Relaxed structures from a DFT study of these cases:
- WF6 adsorbed on a full inhibitor layer of acetylacetone (enol) (bound by Hacac + NH2* → C5H7O2* + NH3; 3.4 per nm²) on amorphous Si3N4 with 4.3 NH2 and 4.3 NH per nm²
- the reaction WF6 → WF5* + F* at a full inhibitor layer of acetylacetone (enol) (bound by Hacac + NH2* → C5H7O2* + NH3; 3.4 per nm²) on amorphous Si3N4 with 4.3 NH2 and 4.3 NH per nm²
- the reaction [C5H7O2]* + WF6 → F* + [C5H7O2]WF5 at a full inhibitor layer of acetylacetone (enol) (bound by Hacac + NH2* → C5H7O2* + NH3; 3.4 per nm²) on amorphous Si3N4 with 4.3 NH2 and 4.3 NH per nm²
- the reaction N-H* + WF6 → N-WF5* + HF at a full inhibitor layer of acetylacetone (enol) (bound by Hacac + NH2* → C5H7O2* + NH3; 3.4 per nm²) on amorphous Si3N4 with 4.3 NH2 and 4.3 NH per nm²
- WF6 adsorbed on a full inhibitor layer of acetylacetone (enol) (bound by Hacac + NH2* → C5H7O2* + NH3; 3.4 per nm²), less one molecule per cell, on amorphous Si3N4 with 4.3 NH2 and 4.3 NH per nm²
- the reaction N-H* + WF6 → N-WF5* + HF at a full inhibitor layer of acetylacetone (enol) (bound by Hacac + NH2* → C5H7O2* + NH3; 3.4 per nm²), less one molecule per cell, on amorphous Si3N4 with 4.3 NH2 and 4.3 NH per nm²
- the reaction WF6 → WF5* + F* at a full inhibitor layer of acetylacetone (enol) (bound by Hacac + NH2* → C5H7O2* + NH3; 3.4 per nm²), less one molecule per cell, on amorphous Si3N4 with 4.3 NH2 and 4.3 NH per nm²
- the reaction [C5H7O2]* + WF6 → F* + [C5H7O2]WF5 at a full inhibitor layer of acetylacetone (enol) (bound by Hacac + NH2* → C5H7O2* + NH3; 3.4 per nm²), less one molecule per cell, on amorphous Si3N4 with 4.3 NH2 and 4.3 NH per nm²

They can include metastable forms and reference structures, such as a clean host or a free molecule. Learned potentials proposed many of the starting structures, and made any amorphous part.

A slab (C20F6H48N42O8Si31W), relaxed in r2SCAN+rVV10 with the first 39 atoms held:
156
Lattice="10.7284 0 0 0.5929 10.8538 0 0 0 27.5" pbc="T T F"
H 2.188 4.547 6
H 5.754 2.33 6.18
H 10.494 4.261 6.169
H 3.997 7.335 6.398
H 6.981 8.052 6.417
H 3.483 2.948 6.589
H 6.258 10.457 6.727
H 5.228 4.859 6.786
Si 1.007 4.577 6.898
H 1.956 8.568 7.009
H 10.335 1.802 7.178
N 3.734 6.919 7.282
Si 5.192 1.868 7.478
N 3.711 2.662 7.536
N 8.811 6.255 7.483
H 2.967 10.382 7.474
N 5.474 0.144 7.553
H 8.732 0.884 7.605
H 11.187 8.916 7.608
N 0.959 6.191 7.706
Si 7.428 7.49 7.714
N 8.138 0.096 7.828
Si 4.791 5.75 7.882
Si 2.231 7.385 7.867
N 10.335 8.554 8.019
N 1.193 3.546 8.275
Si 10.277 6.88 8.401
N 3.258 10.443 8.433
Si 10.619 2.415 8.501
N 6.178 6.616 8.522
Si 6.697 0.455 8.707
N 6.376 2.136 8.839
Si 2.889 3.427 8.774
Si 9.291 9.658 8.783
Si 8.696 4.95 8.914
N 7.897 8.588 8.904
N 9.094 3.269 8.985
N 3.942 4.813 9.137
N 2.371 7.853 9.543
N 0.552 1.138 9.546
Si 2.271 0.798 9.612
Si 3.49 9.263 9.641
Si 7.496 3.025 9.839
N 9.787 5.969 9.79
N 7.274 4.738 9.893
N 3.081 2.269 9.995
N 4.988 8.642 10.039
Si 6.648 8.917 10.048
Si 6.427 6.199 10.221
N 7.114 10.531 10.346
N 9.657 10.533 10.302
Si 3.93 5.101 10.824
N 3.429 10.572 10.812
Si 10.543 0.26 10.877
Si 1.962 7.072 11.104
N 7.055 7.583 11.096
N 5.013 6.291 11.247
N 2.306 5.34 11.306
N 7.774 2.433 11.449
Si 10.01 5.758 11.453
Si 8.443 10.366 11.504
Si 3.672 2.453 11.606
N 4.652 3.8 11.611
N 0.974 9.681 11.607
N 11.104 7.054 11.737
Si 4.699 7.946 11.652
N 10.496 4.114 11.802
N 3.031 7.991 12.134
N 4.754 1.271 12.187
N 10.505 1.35 12.238
Si 9.427 2.752 12.297
Si 1.416 4.228 12.321
N 8.973 8.884 12.342
Si 4.391 10.708 12.271
Si 10.648 8.573 12.41
Si 6.451 1.732 12.53
H 5.071 4.071 12.491
N 8.702 6.035 12.531
Si 7.942 7.537 12.523
N 2.221 2.707 12.559
N 5.276 9.275 12.625
Si 2.15 9.353 12.837
N 7.421 0.399 12.917
Si 1.28 1.385 13.178
N 2.934 10.835 13.316
H 8.796 5.537 13.41
H 5.355 9.11 13.625
O 6.245 2.867 13.729
H 7.696 10.651 13.668
N 9.068 3.084 13.917
O 1.216 4.896 13.856
O 7.06 7.614 13.942
N 0.877 8.768 13.869
H 3.805 5.219 14.283
H 9.657 3.743 14.411
H 8.789 2.327 14.522
H 1.031 7.99 14.5
H 3.432 3.517 14.629
H 6.09 5.216 14.618
F 0.864 1.767 14.675
O 5.425 0.25 14.852
O 4.408 7.469 14.931
H 8.894 9.427 14.898
C 6.221 3.126 15.028
C 3.3 4.544 14.979
C 1.858 4.881 15.008
H 7.638 4.682 15.242
H 9.443 7.799 15.237
C 7.327 8.002 15.191
C 6.559 4.541 15.336
O 9.745 5.545 15.345
C 8.682 8.537 15.495
H 1.441 10.265 15.751
C 5.433 0.89 15.907
C 5.887 2.254 16.021
H 3.753 4.65 15.962
C 4.993 7.56 16.01
C 1.205 5.177 16.172
C 6.386 7.906 16.169
H 6.262 4.815 16.346
C 10.535 5.492 16.295
H 8.757 8.794 16.55
C 1.768 10.33 16.794
H 1.65 0.45 16.922
F 8.919 2.848 16.906
H 4.836 10.302 16.922
H 5.885 2.677 17.018
H 2.481 9.53 16.982
H 1.791 5.134 17.08
H 3.174 7.188 17.085
C 4.94 0.243 17.179
H 6.717 8.166 17.167
C 4.233 7.323 17.302
O 9.879 0.401 17.605
C 10.017 5.823 17.674
H 9.948 6.912 17.743
C 0.588 10.196 17.674
H 6.385 10.657 17.708
H 9.008 5.43 17.789
H 4.617 6.426 17.798
H 4.473 0.963 17.852
H 4.381 8.149 18.003
F 0.34 2.65 18.32
W 9.352 1.945 18.459
H 10.659 5.457 18.475
C 11.04 9.177 18.511
F 7.584 1.45 18.612
H 1.083 8.424 18.626
O 8.744 9.534 18.947
C 9.799 9.026 19.292
F 8.967 3.418 19.523
F 9.819 1.098 20.047
H 10.363 7.223 20.315
C 9.908 8.19 20.538
H 8.925 8.047 20.979
H 10.563 8.694 21.254

A slab (C15FH41N42O6Si31), relaxed in r2SCAN+rVV10 with the first 39 atoms held:
136
Lattice="10.7284 0 0 0.5929 10.8538 0 0 0 27.5" pbc="T T F"
H 2.188 4.547 6
H 5.754 2.33 6.18
H 10.494 4.261 6.169
H 3.997 7.335 6.398
H 6.981 8.052 6.417
H 3.483 2.948 6.589
H 6.258 10.457 6.727
H 5.228 4.859 6.786
Si 1.007 4.577 6.898
H 1.956 8.568 7.009
H 10.335 1.802 7.178
N 3.734 6.919 7.282
Si 5.192 1.868 7.478
N 3.711 2.662 7.536
N 8.811 6.255 7.483
H 2.967 10.382 7.474
N 5.474 0.144 7.553
H 8.732 0.884 7.605
H 11.187 8.916 7.608
N 0.959 6.191 7.706
Si 7.428 7.49 7.714
N 8.138 0.096 7.828
Si 4.791 5.75 7.882
Si 2.231 7.385 7.867
N 10.335 8.554 8.019
N 1.193 3.546 8.275
Si 10.277 6.88 8.401
N 3.258 10.443 8.433
Si 10.619 2.415 8.501
N 6.178 6.616 8.522
Si 6.697 0.455 8.707
N 6.376 2.136 8.839
Si 2.889 3.427 8.774
Si 9.291 9.658 8.783
Si 8.696 4.95 8.914
N 7.897 8.588 8.904
N 9.094 3.269 8.985
N 3.942 4.813 9.137
N 2.371 7.853 9.543
N 0.547 1.135 9.55
Si 2.267 0.798 9.613
Si 3.489 9.265 9.637
Si 7.498 3.023 9.838
N 9.79 5.97 9.788
N 7.276 4.737 9.899
N 3.074 2.272 10.001
N 4.987 8.639 10.017
Si 6.646 8.919 10.044
Si 6.427 6.199 10.216
N 7.115 10.531 10.347
N 9.66 10.516 10.311
Si 3.932 5.1 10.824
N 3.431 10.57 10.808
Si 10.544 0.255 10.888
Si 1.965 7.077 11.109
N 7.05 7.584 11.093
N 5.014 6.293 11.245
N 2.314 5.344 11.322
N 7.78 2.424 11.445
Si 10.022 5.751 11.45
Si 8.445 10.342 11.511
Si 3.675 2.456 11.611
N 4.667 3.796 11.595
Si 4.704 7.954 11.631
N 0.98 9.677 11.619
N 11.107 7.051 11.742
N 10.509 4.105 11.771
N 3.038 7.992 12.143
N 4.758 1.273 12.19
N 10.514 1.355 12.247
Si 9.436 2.754 12.287
Si 1.412 4.229 12.328
Si 4.397 10.705 12.264
Si 10.656 8.568 12.427
N 8.975 8.859 12.359
Si 6.459 1.714 12.519
H 5.112 4.072 12.46
N 8.727 6.03 12.542
Si 7.938 7.517 12.52
N 2.236 2.72 12.581
N 5.29 9.278 12.599
N 7.421 0.379 12.915
Si 2.155 9.359 12.86
Si 1.291 1.39 13.195
H 8.552 5.3 13.229
N 2.947 10.843 13.312
H 5.331 9.093 13.602
O 6.34 2.847 13.727
H 7.741 10.649 13.695
H 3.574 6.045 13.815
N 9.066 3.205 13.879
O 1.138 4.854 13.883
O 7.021 7.602 13.93
N 0.881 8.777 13.879
H 3.723 4.302 14.156
H 9.763 3.724 14.407
H 8.614 2.535 14.484
H 6.184 5.248 14.588
C 3.397 5.264 14.56
H 1.016 8.059 14.578
F 0.865 1.766 14.684
O 5.301 0.254 14.826
C 1.954 5.176 14.876
C 5.99 3.157 14.973
H 9.401 7.081 14.979
O 4.426 8.082 15.066
H 9.264 8.841 15.05
C 7.407 7.815 15.192
C 6.463 4.517 15.352
H 7.555 4.518 15.406
H 3.977 5.495 15.446
C 8.868 7.906 15.457
C 4.785 1.034 15.625
C 5.258 2.39 15.823
O 9.905 4.943 15.969
C 1.496 5.423 16.138
C 5.063 7.993 16.114
C 6.504 7.943 16.204
H 3.859 10.483 16.158
H 6.063 4.83 16.315
H 2.801 1.329 16.386
C 3.616 0.607 16.475
H 9.071 7.878 16.526
C 10.874 5.307 16.634
H 4.959 2.877 16.744
H 2.252 5.714 16.857
H 6.929 8.03 17.196
H 3.262 8.087 17.273
C 4.326 7.931 17.436
H 3.916 0.584 17.528
H 4.487 6.955 17.904
C 10.687 5.651 18.098
H 4.71 8.68 18.132
H 9.625 5.74 18.32
H 0.482 6.571 18.364
H 0.38 4.852 18.714

A molecule (C5F5H7O2W), relaxed in r2SCAN+rVV10:
20
C5F5H7O2W
C -0.187 -0.488 2.397
C 0.051 -1.804 1.708
O 0.116 -2.844 2.34
C 0.212 -1.879 0.243
C 0.183 -0.894 -0.673
C 0.357 -1.064 -2.142
O -0.016 0.391 -0.306
H -0.275 -0.668 3.465
H -1.097 -0.011 2.028
H 0.635 0.206 2.208
H 0.376 -2.883 -0.127
H 1.211 -0.477 -2.488
H 0.515 -2.11 -2.389
H -0.525 -0.695 -2.669
W -0.224 2.21 -0.539
F -0.416 4.008 -0.902
F -1.679 2.276 0.6
F -1.355 1.891 -1.976
F 0.872 2.606 0.897
F 1.245 2.227 -1.673

A molecule (C5F5H7O2W), relaxed in r2SCAN+rVV10:
20
C5F5H7O2W
C 0.48 -1.194 2.522
C 0.288 -0.559 1.191
O 0.418 0.734 1.202
C 0.032 -1.282 0.052
C -0.045 -0.669 -1.213
C -0.181 -1.494 -2.449
O -0.001 0.58 -1.394
H 0.419 -2.278 2.467
H -0.281 -0.817 3.209
H 1.448 -0.896 2.929
H -0.031 -2.357 0.117
H 0.479 -1.103 -3.222
H 0.025 -2.546 -2.267
H -1.205 -1.39 -2.818
W -0.197 2.197 -0.005
F 0.722 3.08 1.351
F -1.773 1.199 0.174
F -1.389 3.515 0.555
F 1.496 2.379 -0.763
F -0.704 2.899 -1.638

A slab (C15F6H43N43O6Si31W), relaxed in r2SCAN+rVV10 with the first 39 atoms held:
145
Lattice="10.7284 0 0 0.5929 10.8538 0 0 0 27.5" pbc="T T F"
H 2.188 4.547 6
H 5.754 2.33 6.18
H 10.494 4.261 6.169
H 3.997 7.335 6.398
H 6.981 8.052 6.417
H 3.483 2.948 6.589
H 6.258 10.457 6.727
H 5.228 4.859 6.786
Si 1.007 4.577 6.898
H 1.956 8.568 7.009
H 10.335 1.802 7.178
N 3.734 6.919 7.282
Si 5.192 1.868 7.478
N 3.711 2.662 7.536
N 8.811 6.255 7.483
H 2.967 10.382 7.474
N 5.474 0.144 7.553
H 8.732 0.884 7.605
H 11.187 8.916 7.608
N 0.959 6.191 7.706
Si 7.428 7.49 7.714
N 8.138 0.096 7.828
Si 4.791 5.75 7.882
Si 2.231 7.385 7.867
N 10.335 8.554 8.019
N 1.193 3.546 8.275
Si 10.277 6.88 8.401
N 3.258 10.443 8.433
Si 10.619 2.415 8.501
N 6.178 6.616 8.522
Si 6.697 0.455 8.707
N 6.376 2.136 8.839
Si 2.889 3.427 8.774
Si 9.291 9.658 8.783
Si 8.696 4.95 8.914
N 7.897 8.588 8.904
N 9.094 3.269 8.985
N 3.942 4.813 9.137
N 2.371 7.853 9.543
Si 2.256 0.796 9.61
N 0.535 1.133 9.559
Si 3.485 9.263 9.633
Si 7.502 3.026 9.841
N 9.792 5.966 9.791
N 7.275 4.738 9.895
N 3.065 2.265 10
N 4.986 8.641 10.013
Si 6.645 8.917 10.04
Si 6.426 6.198 10.215
N 7.107 10.53 10.347
N 9.653 10.508 10.322
Si 3.931 5.097 10.824
N 3.42 10.567 10.8
Si 10.534 0.258 10.904
Si 1.96 7.077 11.108
N 7.053 7.584 11.09
N 5.012 6.294 11.238
N 2.311 5.347 11.311
N 7.805 2.449 11.455
Si 10.021 5.762 11.459
Si 8.429 10.338 11.516
Si 3.666 2.448 11.614
N 4.651 3.786 11.576
Si 4.698 7.953 11.623
N 0.97 9.686 11.646
N 11.101 7.063 11.743
N 10.517 4.126 11.814
N 3.034 7.992 12.14
N 4.745 1.265 12.232
Si 4.387 10.698 12.242
N 10.505 1.365 12.267
Si 9.445 2.773 12.298
Si 1.432 4.241 12.348
H 5.155 3.987 12.437
Si 10.644 8.57 12.445
N 8.957 8.863 12.389
Si 6.464 1.769 12.536
N 8.719 6.037 12.546
Si 7.913 7.517 12.535
N 2.227 2.711 12.591
N 5.288 9.277 12.599
N 7.399 0.39 12.906
Si 2.152 9.346 12.88
Si 1.289 1.375 13.208
H 8.563 5.337 13.264
N 2.957 10.829 13.307
H 5.222 9.03 13.591
H 3.741 6.006 13.658
H 7.811 10.659 13.711
N 6.218 2.909 13.784
N 9.062 3.198 13.92
O 1.256 4.89 13.894
O 6.959 7.574 13.921
N 0.871 8.774 13.896
H 7.034 3.406 14.121
H 3.862 4.293 14.087
H 9.754 3.753 14.424
H 8.795 2.423 14.513
H 5.553 2.694 14.512
C 3.569 5.279 14.454
H 1 8.076 14.618
O 0.802 1.627 14.777
C 2.133 5.249 14.83
H 9.464 0.135 14.927
O 4.304 8.222 14.979
H 9.305 8.518 14.987
H 3.474 1.6 15.137
H 9.136 6.781 15.242
C 7.297 7.848 15.188
H 4.194 5.549 15.301
C 8.739 7.758 15.531
F 7.118 4.933 15.849
C 1.508 1.248 15.871
C 9.293 0.253 16
C 2.861 1.858 16.007
H 2.769 2.948 16.04
C 4.935 8.302 16.035
O 10.164 4.951 16.078
C 1.732 5.563 16.092
C 6.374 8.172 16.143
H 9.204 1.322 16.204
H 8.972 10.591 16.294
H 8.916 7.914 16.593
C 0.403 5.453 16.655
C 1.009 0.381 16.777
H 2.514 5.905 16.758
C 11.046 10.541 16.779
H 3.363 1.515 16.909
F 5.834 2.931 16.88
H 6.788 8.325 17.132
H 3.13 8.632 17.143
C 4.199 8.554 17.328
O 10.904 9.533 17.465
H 1.662 0.101 17.594
F 8.286 3.347 17.613
W 6.771 4.372 17.561
F 5.192 5.335 17.551
H 4.561 9.479 17.788
C 10.987 6.021 18.046
H 11.027 7.115 17.99
H 4.399 7.753 18.044
F 7.651 5.837 18.232
H 10.04 5.722 18.485
H 1.086 5.706 18.685
F 6.366 3.828 19.273

A slab (C15F6H43N43O6Si31W), relaxed in r2SCAN+rVV10 with the first 39 atoms held:
145
Lattice="10.7284 0 0 0.5929 10.8538 0 0 0 27.5" pbc="T T F"
H 2.188 4.547 6
H 5.754 2.33 6.18
H 10.494 4.261 6.169
H 3.997 7.335 6.398
H 6.981 8.052 6.417
H 3.483 2.948 6.589
H 6.258 10.457 6.727
H 5.228 4.859 6.786
Si 1.007 4.577 6.898
H 1.956 8.568 7.009
H 10.335 1.802 7.178
N 3.734 6.919 7.282
Si 5.192 1.868 7.478
N 3.711 2.662 7.536
N 8.811 6.255 7.483
H 2.967 10.382 7.474
N 5.474 0.144 7.553
H 8.732 0.884 7.605
H 11.187 8.916 7.608
N 0.959 6.191 7.706
Si 7.428 7.49 7.714
N 8.138 0.096 7.828
Si 4.791 5.75 7.882
Si 2.231 7.385 7.867
N 10.335 8.554 8.019
N 1.193 3.546 8.275
Si 10.277 6.88 8.401
N 3.258 10.443 8.433
Si 10.619 2.415 8.501
N 6.178 6.616 8.522
Si 6.697 0.455 8.707
N 6.376 2.136 8.839
Si 2.889 3.427 8.774
Si 9.291 9.658 8.783
Si 8.696 4.95 8.914
N 7.897 8.588 8.904
N 9.094 3.269 8.985
N 3.942 4.813 9.137
N 2.371 7.853 9.543
N 0.55 1.138 9.548
Si 2.268 0.797 9.614
Si 3.49 9.259 9.63
Si 7.498 3.025 9.842
N 9.779 5.978 9.791
N 7.273 4.739 9.892
N 3.068 2.271 10.01
N 4.987 8.624 10.005
Si 6.645 8.922 10.04
Si 6.425 6.196 10.218
N 7.107 10.534 10.336
N 9.652 10.543 10.298
Si 3.934 5.089 10.83
N 3.437 10.56 10.802
Si 10.537 0.266 10.88
Si 1.97 7.076 11.106
N 7.04 7.587 11.1
N 5.015 6.286 11.25
N 2.314 5.346 11.317
Si 10.018 5.765 11.449
N 7.791 2.451 11.455
Si 8.437 10.361 11.498
Si 3.66 2.451 11.632
N 4.644 3.79 11.609
Si 4.72 7.949 11.628
N 0.982 9.683 11.592
N 0.386 7.056 11.738
N 10.5 4.121 11.789
N 3.048 7.998 12.14
N 4.739 1.268 12.239
N 10.498 1.362 12.245
Si 9.428 2.768 12.288
Si 1.413 4.241 12.334
N 8.985 8.877 12.309
Si 4.383 10.709 12.258
Si 10.653 8.58 12.406
H 5.128 3.982 12.485
N 8.71 6.034 12.542
Si 7.959 7.541 12.512
Si 6.462 1.756 12.554
N 2.212 2.722 12.604
N 5.267 9.283 12.595
Si 2.146 9.366 12.839
N 7.391 0.373 12.895
Si 1.266 1.382 13.201
N 2.938 10.843 13.301
H 8.943 5.659 13.46
H 5.79 9.289 13.465
H 7.784 10.649 13.706
N 6.212 2.863 13.834
H 3.58 6.145 13.818
N 9.066 3.1 13.932
O 1.158 4.918 13.853
N 0.87 8.799 13.855
H 6.26 5.377 14.025
O 7.179 7.837 13.952
H 7.084 3.24 14.201
H 9.635 3.81 14.382
H 3.745 4.496 14.43
H 9.032 2.284 14.528
H 5.607 2.528 14.572
H 0.949 8.133 14.612
C 3.344 5.488 14.662
H 9.583 0.011 14.775
O 0.742 1.622 14.757
C 1.872 5.431 14.841
C 6.59 5.763 14.991
C 6.585 7.242 14.982
H 7.61 5.407 15.158
O 6.351 10.205 15.188
H 3.409 1.759 15.302
O 9.719 5.632 15.365
H 3.827 5.88 15.553
H 5.949 5.368 15.774
C 9.906 10.767 15.826
C 1.417 1.288 15.883
H 9.119 10.021 15.932
H 2.514 3.099 16.031
C 1.263 5.88 15.976
C 6.027 7.985 15.978
C 2.695 2.023 16.091
C 5.985 9.429 16.076
H 8.946 0.884 16.169
C 10.565 5.886 16.228
C 0.957 0.361 16.746
C 11.094 10.358 16.652
H 1.906 6.251 16.764
H 5.601 7.428 16.804
F 5.717 2.933 16.945
F 8.298 3.289 16.865
H 3.136 1.788 17.056
O 11.068 9.321 17.308
H 4.869 0.206 17.352
C 5.433 9.974 17.37
H 4.403 9.634 17.506
H 1.587 0.139 17.6
C 10.136 6.222 17.63
H 9.05 6.279 17.679
H 10.568 7.176 17.935
F 7.311 1.289 18.201
W 7.057 3.11 18.21
F 6.77 4.933 18.214
H 6.011 9.601 18.218
H 10.497 5.453 18.319
F 5.802 2.915 19.542
F 8.381 3.317 19.466

A slab (C15F6H43N43O6Si31W), relaxed in r2SCAN+rVV10 with the first 39 atoms held:
145
Lattice="10.7284 0 0 0.5929 10.8538 0 0 0 27.5" pbc="T T F"
H 2.188 4.547 6
H 5.754 2.33 6.18
H 10.494 4.261 6.169
H 3.997 7.335 6.398
H 6.981 8.052 6.417
H 3.483 2.948 6.589
H 6.258 10.457 6.727
H 5.228 4.859 6.786
Si 1.007 4.577 6.898
H 1.956 8.568 7.009
H 10.335 1.802 7.178
N 3.734 6.919 7.282
Si 5.192 1.868 7.478
N 3.711 2.662 7.536
N 8.811 6.255 7.483
H 2.967 10.382 7.474
N 5.474 0.144 7.553
H 8.732 0.884 7.605
H 11.187 8.916 7.608
N 0.959 6.191 7.706
Si 7.428 7.49 7.714
N 8.138 0.096 7.828
Si 4.791 5.75 7.882
Si 2.231 7.385 7.867
N 10.335 8.554 8.019
N 1.193 3.546 8.275
Si 10.277 6.88 8.401
N 3.258 10.443 8.433
Si 10.619 2.415 8.501
N 6.178 6.616 8.522
Si 6.697 0.455 8.707
N 6.376 2.136 8.839
Si 2.889 3.427 8.774
Si 9.291 9.658 8.783
Si 8.696 4.95 8.914
N 7.897 8.588 8.904
N 9.094 3.269 8.985
N 3.942 4.813 9.137
N 2.371 7.853 9.543
Si 2.256 0.796 9.61
N 0.535 1.133 9.558
Si 3.485 9.263 9.633
Si 7.502 3.026 9.841
N 9.793 5.966 9.791
N 7.275 4.738 9.895
N 3.064 2.265 10
N 4.986 8.642 10.012
Si 6.645 8.917 10.04
Si 6.426 6.198 10.215
N 7.107 10.53 10.346
N 9.653 10.508 10.322
Si 3.931 5.097 10.824
N 3.42 10.567 10.799
Si 10.533 0.258 10.904
Si 1.96 7.077 11.108
N 7.053 7.584 11.09
N 5.012 6.294 11.237
N 2.311 5.347 11.312
N 7.805 2.449 11.454
Si 10.021 5.762 11.459
Si 8.428 10.337 11.516
Si 3.666 2.449 11.614
N 4.65 3.786 11.576
Si 4.699 7.954 11.622
N 0.97 9.686 11.645
N 11.101 7.063 11.743
N 10.517 4.126 11.815
N 3.034 7.993 12.14
N 4.745 1.265 12.23
Si 4.387 10.698 12.241
N 10.505 1.365 12.266
Si 9.445 2.773 12.299
Si 1.432 4.241 12.349
H 5.158 3.986 12.436
Si 10.644 8.571 12.445
N 8.957 8.863 12.389
Si 6.463 1.769 12.535
N 8.718 6.037 12.545
Si 7.913 7.517 12.535
N 2.227 2.711 12.592
N 5.288 9.277 12.598
N 7.398 0.39 12.905
Si 2.152 9.347 12.88
Si 1.289 1.375 13.209
H 8.562 5.337 13.262
N 2.958 10.83 13.307
H 5.215 9.027 13.591
H 3.731 6.024 13.657
H 7.811 10.66 13.71
N 6.217 2.908 13.782
N 9.059 3.198 13.92
O 1.255 4.889 13.895
O 6.959 7.574 13.921
N 0.872 8.776 13.896
H 7.032 3.407 14.12
H 3.867 4.313 14.087
H 9.752 3.748 14.428
H 8.789 2.421 14.511
H 5.548 2.698 14.507
C 3.566 5.297 14.453
H 0.999 8.081 14.621
O 0.798 1.626 14.776
C 2.13 5.256 14.83
H 9.462 0.125 14.911
O 4.309 8.247 14.978
H 9.312 8.497 14.986
H 3.469 1.608 15.158
H 9.129 6.761 15.244
C 7.298 7.844 15.189
H 4.188 5.573 15.3
C 8.74 7.741 15.531
F 7.094 4.941 15.833
C 1.498 1.246 15.874
C 9.286 0.239 15.983
C 2.846 1.864 16.021
C 4.94 8.313 16.036
H 2.749 2.953 16.052
O 10.165 4.934 16.082
C 1.727 5.568 16.092
C 6.378 8.172 16.143
H 9.193 1.307 16.192
H 8.966 10.572 16.271
H 8.919 7.899 16.592
C 0.401 5.443 16.659
C 0.997 0.374 16.773
H 2.507 5.918 16.756
C 11.037 10.526 16.763
H 3.341 1.524 16.928
F 5.798 2.941 16.853
H 6.792 8.318 17.134
H 3.134 8.64 17.144
C 4.204 8.561 17.33
O 10.899 9.512 17.44
W 6.756 4.366 17.542
H 1.645 0.096 17.595
F 8.261 3.326 17.563
F 5.184 5.34 17.558
H 4.565 9.484 17.792
H 10.99 7.097 17.999
H 4.404 7.758 18.043
C 10.985 6.002 18.053
F 7.653 5.815 18.221
H 10.053 5.671 18.503
H 1.1 5.712 18.682
F 6.365 3.802 19.251

A slab (C15H43N43O6Si31), relaxed in r2SCAN+rVV10 with the first 39 atoms held:
138
Lattice="10.7284 0 0 0.5929 10.8538 0 0 0 27.5" pbc="T T F"
H 2.188 4.547 6
H 5.754 2.33 6.18
H 10.494 4.261 6.169
H 3.997 7.335 6.398
H 6.981 8.052 6.417
H 3.483 2.948 6.589
H 6.258 10.457 6.727
H 5.228 4.859 6.786
Si 1.007 4.577 6.898
H 1.956 8.568 7.009
H 10.335 1.802 7.178
N 3.734 6.919 7.282
Si 5.192 1.868 7.478
N 3.711 2.662 7.536
N 8.811 6.255 7.483
H 2.967 10.382 7.474
N 5.474 0.144 7.553
H 8.732 0.884 7.605
H 11.187 8.916 7.608
N 0.959 6.191 7.706
Si 7.428 7.49 7.714
N 8.138 0.096 7.828
Si 4.791 5.75 7.882
Si 2.231 7.385 7.867
N 10.335 8.554 8.019
N 1.193 3.546 8.275
Si 10.277 6.88 8.401
N 3.258 10.443 8.433
Si 10.619 2.415 8.501
N 6.178 6.616 8.522
Si 6.697 0.455 8.707
N 6.376 2.136 8.839
Si 2.889 3.427 8.774
Si 9.291 9.658 8.783
Si 8.696 4.95 8.914
N 7.897 8.588 8.904
N 9.094 3.269 8.985
N 3.942 4.813 9.137
N 2.371 7.853 9.543
Si 2.257 0.797 9.61
N 0.536 1.132 9.556
Si 3.485 9.263 9.632
Si 7.501 3.026 9.84
N 9.794 5.966 9.79
N 7.275 4.738 9.894
N 3.065 2.266 10.002
N 4.986 8.641 10.011
Si 6.645 8.918 10.039
Si 6.426 6.198 10.215
N 7.106 10.53 10.346
N 9.652 10.509 10.321
Si 3.932 5.097 10.825
N 3.422 10.567 10.799
Si 10.535 0.256 10.901
Si 1.961 7.077 11.11
N 7.053 7.584 11.087
N 5.014 6.294 11.238
N 2.312 5.347 11.315
N 7.802 2.45 11.454
Si 10.022 5.76 11.456
Si 8.427 10.34 11.516
Si 3.666 2.449 11.617
N 4.651 3.787 11.58
Si 4.7 7.954 11.621
N 0.972 9.683 11.639
N 11.101 7.062 11.743
N 10.518 4.123 11.811
N 3.036 7.993 12.141
N 4.747 1.268 12.234
Si 4.39 10.698 12.241
N 10.507 1.363 12.262
Si 9.444 2.77 12.296
H 5.155 3.993 12.44
Si 1.431 4.24 12.351
Si 10.644 8.571 12.442
N 8.957 8.863 12.388
Si 6.464 1.775 12.543
N 8.717 6.034 12.54
Si 7.914 7.516 12.531
N 2.228 2.711 12.593
N 5.29 9.277 12.598
N 7.4 0.393 12.905
Si 2.153 9.349 12.876
Si 1.288 1.374 13.206
H 8.567 5.333 13.257
N 2.96 10.83 13.303
H 5.22 9.031 13.592
H 7.822 10.665 13.714
N 6.214 2.906 13.803
H 3.708 6.08 13.757
N 9.052 3.182 13.912
O 1.242 4.882 13.896
O 6.955 7.565 13.914
N 0.872 8.78 13.892
H 3.846 4.347 14.091
H 7.026 3.391 14.168
H 9.736 3.729 14.438
H 8.77 2.405 14.496
H 5.517 2.704 14.504
C 3.533 5.307 14.509
H 0.995 8.097 14.629
O 0.807 1.62 14.778
H 9.478 0.101 14.912
C 2.091 5.237 14.858
O 4.319 8.268 14.993
H 9.303 8.453 14.984
H 3.478 1.626 15.122
H 9.139 6.711 15.221
C 7.298 7.779 15.192
H 4.144 5.531 15.381
C 8.743 7.683 15.523
C 1.524 1.222 15.859
C 9.323 0.205 15.989
C 2.866 1.854 16.001
O 10.115 4.813 16.026
H 2.749 2.941 16.056
C 1.649 5.523 16.114
C 4.941 8.212 16.056
H 9.24 1.273 16.207
C 6.377 8.052 16.161
H 9.006 10.539 16.288
C 0.304 5.368 16.631
H 8.928 7.83 16.584
C 1.045 0.325 16.744
C 11.087 10.473 16.736
H 2.398 5.885 16.807
H 3.378 1.502 16.895
H 6.788 8.137 17.16
H 3.131 8.461 17.182
C 4.194 8.311 17.364
O 10.959 9.442 17.39
H 1.707 0.031 17.549
C 10.803 5.937 18.009
H 10.972 7.019 17.996
H 4.349 7.405 17.958
H 4.586 9.139 17.962
H 9.788 5.725 18.336
H 0.787 5.512 18.721
